Relaxed structures from a DFT study of Al on Ge's site in GeSi3 (P-4m2)

They can include metastable forms and reference structures, such as a clean host or a free molecule. Learned potentials proposed many of the starting structures, and made any amorphous part.

A periodic cell (AlGe11Si36, charge -1), relaxed in r2SCAN:
48
Lattice="-3.8855 -7.7711 -5.4926 3.8855 -7.7711 5.4926 -7.7711 3.8855 5.4926" pbc="T T T"
Al -3.883 -7.77 -5.488
Si -1.953 -9.734 -2.738
Si -5.821 -5.81 -2.74
Si -1.951 -5.8 -2.733
Si -1.936 -11.674 -1.408
Si -5.823 -7.771 -1.419
Si -1.933 -7.767 -1.428
Si -5.828 -3.88 -1.391
Si -1.92 -3.869 -1.398
Ge -0.01 -11.67 0.014
Ge -7.764 -7.77 -0.002
Ge -3.872 -7.764 -0.015
Ge -0.005 -7.774 -0.006
Ge -7.775 -3.875 -0.004
Ge -3.871 -3.878 0
Ge 0.011 -3.877 0.016
Si 0.004 -13.592 1.42
Si -3.882 -9.703 1.384
Si -0.004 -9.722 1.379
Si -7.782 -5.823 1.398
Si -3.885 -5.827 1.396
Si -0.004 -5.83 1.38
Si 0.002 -1.952 1.415
Si -7.783 -1.94 1.405
Si -3.878 -1.936 1.399
Si -5.813 -9.719 2.734
Si -1.942 -9.716 2.741
Si 1.924 -9.713 2.733
Si -5.834 -5.832 2.743
Si -1.942 -5.831 2.744
Si 1.924 -5.84 2.736
Si -5.827 -1.936 2.742
Si -1.934 -1.961 2.755
Si -5.819 -11.655 4.067
Si -5.844 -7.779 4.082
Si -1.954 -7.776 4.084
Si 1.946 -7.781 4.061
Si -5.828 -3.885 4.079
Si -1.958 -3.894 4.096
Si -5.824 0.009 4.08
Ge -3.898 -7.772 5.49
Ge 0.006 -7.78 5.462
Ge -3.894 -3.892 5.507
Ge 0 -3.889 5.492
Si -3.888 -5.838 6.901
Si 0.012 -5.847 6.877
Si -3.889 -1.94 6.897
Si -1.921 -5.82 8.225

A periodic cell (AlGe23Si72, charge -1), relaxed in r2SCAN:
96
Lattice="7.7711 0 -10.9852 3.8855 11.6566 -5.4926 7.7711 3.8855 10.9852" pbc="T T T"
Si 9.724 9.698 -13.727
Si 9.706 7.767 -12.384
Si 9.713 11.656 -12.399
Si 13.591 11.653 -12.401
Ge 7.771 3.892 -10.963
Ge 7.773 7.771 -10.983
Ge 11.657 7.766 -10.987
Ge 11.652 11.655 -10.988
Si 7.771 1.953 -9.569
Si 7.767 5.839 -9.581
Si 11.653 5.825 -9.58
Si 7.771 9.71 -9.594
Si 11.656 9.711 -9.584
Si 15.542 13.587 -9.592
Si 5.838 1.96 -8.232
Si 9.704 1.958 -8.233
Si 5.83 5.835 -8.231
Si 9.71 5.827 -8.234
Si 5.844 9.723 -8.244
Si 9.711 9.722 -8.244
Si 13.6 9.715 -8.24
Si 5.82 3.892 -6.89
Si 9.728 3.886 -6.884
Si 5.82 7.781 -6.894
Si 9.707 7.779 -6.905
Si 13.598 7.771 -6.896
Si 5.839 11.655 -6.907
Si 9.726 11.658 -6.887
Si 13.612 11.659 -6.896
Ge 3.893 0.002 -5.492
Ge 3.888 3.889 -5.49
Ge 7.772 3.887 -5.494
Ge 11.663 3.894 -5.478
Ge 3.884 7.765 -5.474
Ge 7.767 7.773 -5.494
Ge 11.647 7.777 -5.502
Ge 7.776 11.655 -5.505
Ge 11.671 11.656 -5.493
Ge 15.553 11.654 -5.489
Si 3.884 1.949 -4.098
Si 7.77 1.942 -4.09
Si 3.881 5.819 -4.088
Si 7.767 5.829 -4.088
Si 11.659 5.845 -4.09
Si 3.885 9.701 -4.078
Si 7.764 9.716 -4.089
Si 11.657 9.712 -4.089
Si 15.543 9.709 -4.086
Si 11.656 13.599 -4.088
Si 15.549 13.601 -4.088
Si 1.957 1.932 -2.749
Si 5.826 1.94 -2.748
Si 9.715 1.945 -2.75
Si 1.943 5.824 -2.738
Si 5.824 5.829 -2.741
Si 9.712 5.827 -2.748
Si 13.588 5.824 -2.747
Si 5.817 9.697 -2.742
Si 9.709 9.712 -2.747
Si 13.598 9.71 -2.741
Si 13.603 13.6 -2.748
Si 1.931 3.877 -1.402
Si 5.818 3.883 -1.404
Si 9.703 3.885 -1.397
Si 13.585 3.886 -1.416
Si 5.842 7.769 -1.392
Si 9.716 7.768 -1.401
Si 13.608 7.765 -1.398
Si 9.71 11.657 -1.405
Si 13.6 11.657 -1.403
Al -0.001 0 0.001
Ge 3.876 3.883 0
Ge 7.758 3.885 -0.001
Ge 11.65 3.884 -0.011
Ge 7.778 7.764 0.013
Ge 11.661 7.769 0.002
Ge 7.757 11.651 -0.012
Ge 11.654 11.658 0
Si 3.877 1.936 1.403
Si 7.776 5.821 1.412
Si 11.665 5.822 1.404
Si 7.774 9.715 1.404
Si 11.66 9.713 1.405
Si 11.658 13.596 1.41
Si 5.822 1.945 2.744
Si 5.827 5.825 2.749
Si 9.722 5.826 2.749
Si 9.716 9.719 2.749
Si 9.7 13.609 2.739
Si 5.831 3.884 4.096
Si 9.719 3.884 4.094
Si 9.716 7.772 4.089
Si 9.723 11.665 4.089
Ge 7.775 3.884 5.498
Ge 7.772 7.767 5.494
Si 7.772 5.827 6.904

A periodic cell (AlGe11Si36, charge -1), relaxed in HSE06:
48
Lattice="-3.8855 -7.7711 -5.4926 3.8855 -7.7711 5.4926 -7.7711 3.8855 5.4926" pbc="T T T"
Al -3.883 -7.77 -5.488
Si -1.953 -9.734 -2.738
Si -5.821 -5.81 -2.74
Si -1.951 -5.8 -2.733
Si -1.936 -11.674 -1.408
Si -5.823 -7.771 -1.419
Si -1.933 -7.767 -1.428
Si -5.828 -3.88 -1.391
Si -1.92 -3.869 -1.398
Ge -0.01 -11.67 0.014
Ge -7.764 -7.77 -0.002
Ge -3.872 -7.764 -0.015
Ge -0.005 -7.774 -0.006
Ge -7.775 -3.875 -0.004
Ge -3.871 -3.878 0
Ge 0.011 -3.877 0.016
Si 0.004 -13.592 1.42
Si -3.882 -9.703 1.384
Si -0.004 -9.722 1.379
Si -7.782 -5.823 1.398
Si -3.885 -5.827 1.396
Si -0.004 -5.83 1.38
Si 0.002 -1.952 1.415
Si -7.783 -1.94 1.405
Si -3.878 -1.936 1.399
Si -5.813 -9.719 2.734
Si -1.942 -9.716 2.741
Si 1.924 -9.713 2.733
Si -5.834 -5.832 2.743
Si -1.942 -5.831 2.744
Si 1.924 -5.84 2.736
Si -5.827 -1.936 2.742
Si -1.934 -1.961 2.755
Si -5.819 -11.655 4.067
Si -5.844 -7.779 4.082
Si -1.954 -7.776 4.084
Si 1.946 -7.781 4.061
Si -5.828 -3.885 4.079
Si -1.958 -3.894 4.096
Si -5.824 0.009 4.08
Ge -3.898 -7.772 5.49
Ge 0.006 -7.78 5.462
Ge -3.894 -3.892 5.507
Ge 0 -3.889 5.492
Si -3.888 -5.838 6.901
Si 0.012 -5.847 6.877
Si -3.889 -1.94 6.897
Si -1.921 -5.82 8.225

A periodic cell (AlGe11Si36, net moment 1 μB), relaxed in HSE06:
48
Lattice="-3.8855 -7.7711 -5.4926 3.8855 -7.7711 5.4926 -7.7711 3.8855 5.4926" pbc="T T T"
Si -1.938 -9.726 -2.737
Si -5.829 -5.816 -2.74
Si -1.946 -11.677 -1.404
Si -5.828 -7.77 -1.4
Si -1.938 -7.767 -1.407
Si -5.821 -3.876 -1.387
Si -1.935 -3.866 -1.395
Ge -3.878 -7.765 -0.013
Ge -7.763 -3.88 -0.012
Ge -3.876 -3.88 0
Si 0.004 -13.583 1.45
Si -3.884 -9.708 1.385
Si -0.004 -9.727 1.39
Si -7.775 -5.825 1.398
Si -3.89 -5.829 1.399
Si -0.005 -5.822 1.392
Si 0.002 -1.959 1.449
Si -7.773 -1.939 1.399
Si -3.883 -1.934 1.402
Si -5.813 -9.721 2.727
Si -1.945 -9.717 2.733
Si -5.835 -5.829 2.742
Si -1.947 -5.829 2.738
Si 1.929 -5.837 2.725
Si -5.828 -1.936 2.739
Si -1.944 -1.954 2.755
Si -9.705 -1.923 2.754
Si -5.806 -11.655 4.073
Si -5.835 -7.781 4.082
Si -1.954 -7.776 4.087
Si 1.926 -7.778 4.068
Si -5.825 -3.884 4.087
Si -1.951 -3.897 4.1
Si -5.823 0.009 4.087
Ge -7.778 -7.792 5.48
Ge -3.895 -7.771 5.48
Ge -0.004 -7.777 5.462
Ge -7.771 -3.885 5.48
Ge -3.888 -3.892 5.494
Ge -0.001 -3.891 5.486
Ge -7.766 0.019 5.484
Ge -3.883 -0.001 5.491
Si -3.884 -5.836 6.896
Si 0.007 -5.843 6.883
Si -3.886 -1.948 6.895
Si -5.84 -5.827 8.215
Si -1.924 -5.822 8.221
Al -3.884 -3.887 10.965

A periodic cell (AlGe11Si36, charge -1), relaxed in DD-RSH-CAM:
48
Lattice="-3.8855 -7.7711 -5.4926 3.8855 -7.7711 5.4926 -7.7711 3.8855 5.4926" pbc="T T T"
Al -3.883 -7.77 -5.488
Si -1.953 -9.734 -2.738
Si -5.821 -5.81 -2.74
Si -1.951 -5.8 -2.733
Si -1.936 -11.674 -1.408
Si -5.823 -7.771 -1.419
Si -1.933 -7.767 -1.428
Si -5.828 -3.88 -1.391
Si -1.92 -3.869 -1.398
Ge -0.01 -11.67 0.014
Ge -7.764 -7.77 -0.002
Ge -3.872 -7.764 -0.015
Ge -0.005 -7.774 -0.006
Ge -7.775 -3.875 -0.004
Ge -3.871 -3.878 0
Ge 0.011 -3.877 0.016
Si 0.004 -13.592 1.42
Si -3.882 -9.703 1.384
Si -0.004 -9.722 1.379
Si -7.782 -5.823 1.398
Si -3.885 -5.827 1.396
Si -0.004 -5.83 1.38
Si 0.002 -1.952 1.415
Si -7.783 -1.94 1.405
Si -3.878 -1.936 1.399
Si -5.813 -9.719 2.734
Si -1.942 -9.716 2.741
Si 1.924 -9.713 2.733
Si -5.834 -5.832 2.743
Si -1.942 -5.831 2.744
Si 1.924 -5.84 2.736
Si -5.827 -1.936 2.742
Si -1.934 -1.961 2.755
Si -5.819 -11.655 4.067
Si -5.844 -7.779 4.082
Si -1.954 -7.776 4.084
Si 1.946 -7.781 4.061
Si -5.828 -3.885 4.079
Si -1.958 -3.894 4.096
Si -5.824 0.009 4.08
Ge -3.898 -7.772 5.49
Ge 0.006 -7.78 5.462
Ge -3.894 -3.892 5.507
Ge 0 -3.889 5.492
Si -3.888 -5.838 6.901
Si 0.012 -5.847 6.877
Si -3.889 -1.94 6.897
Si -1.921 -5.82 8.225

A periodic cell (AlGe11Si36, net moment 1 μB), relaxed in DD-RSH-CAM:
48
Lattice="-3.8855 -7.7711 -5.4926 3.8855 -7.7711 5.4926 -7.7711 3.8855 5.4926" pbc="T T T"
Si -1.945 -9.73 -2.738
Si -5.828 -5.813 -2.74
Si -1.942 -5.802 -2.735
Si -1.94 -11.678 -1.404
Si -5.826 -7.77 -1.405
Si -1.934 -7.767 -1.417
Si -5.825 -3.875 -1.384
Si -1.924 -3.863 -1.393
Ge -0.006 -11.683 -0.005
Ge -7.766 -7.77 0
Ge -3.873 -7.763 -0.018
Ge -7.77 -3.876 -0.01
Ge -3.87 -3.878 -0.005
Si 0.003 -13.592 1.446
Si -3.881 -9.706 1.387
Si -0.006 -9.728 1.387
Si -7.78 -5.822 1.405
Si -3.887 -5.827 1.4
Si -0.006 -5.823 1.388
Si 0 -1.952 1.443
Si -7.78 -1.938 1.41
Si -3.88 -1.935 1.404
Si -5.812 -9.721 2.726
Si -1.943 -9.718 2.734
Si 1.926 -9.714 2.723
Si -5.832 -5.832 2.738
Si -1.943 -5.828 2.738
Si 1.923 -5.839 2.728
Si -5.827 -1.936 2.737
Si -1.941 -1.956 2.755
Si -5.814 -11.655 4.072
Si -5.84 -7.781 4.081
Si -1.956 -7.775 4.085
Si 1.935 -7.78 4.066
Si -5.827 -3.885 4.082
Si -1.957 -3.896 4.102
Si -5.82 0.01 4.083
Ge -3.897 -7.773 5.481
Ge -0.001 -7.78 5.456
Ge -7.772 -3.887 5.478
Ge -3.893 -3.893 5.5
Ge 0.001 -3.89 5.484
Ge -7.757 0.022 5.49
Si -3.888 -5.84 6.903
Si 0.01 -5.846 6.882
Si -3.889 -1.944 6.902
Si -1.922 -5.821 8.218
Al -3.884 -3.886 10.97
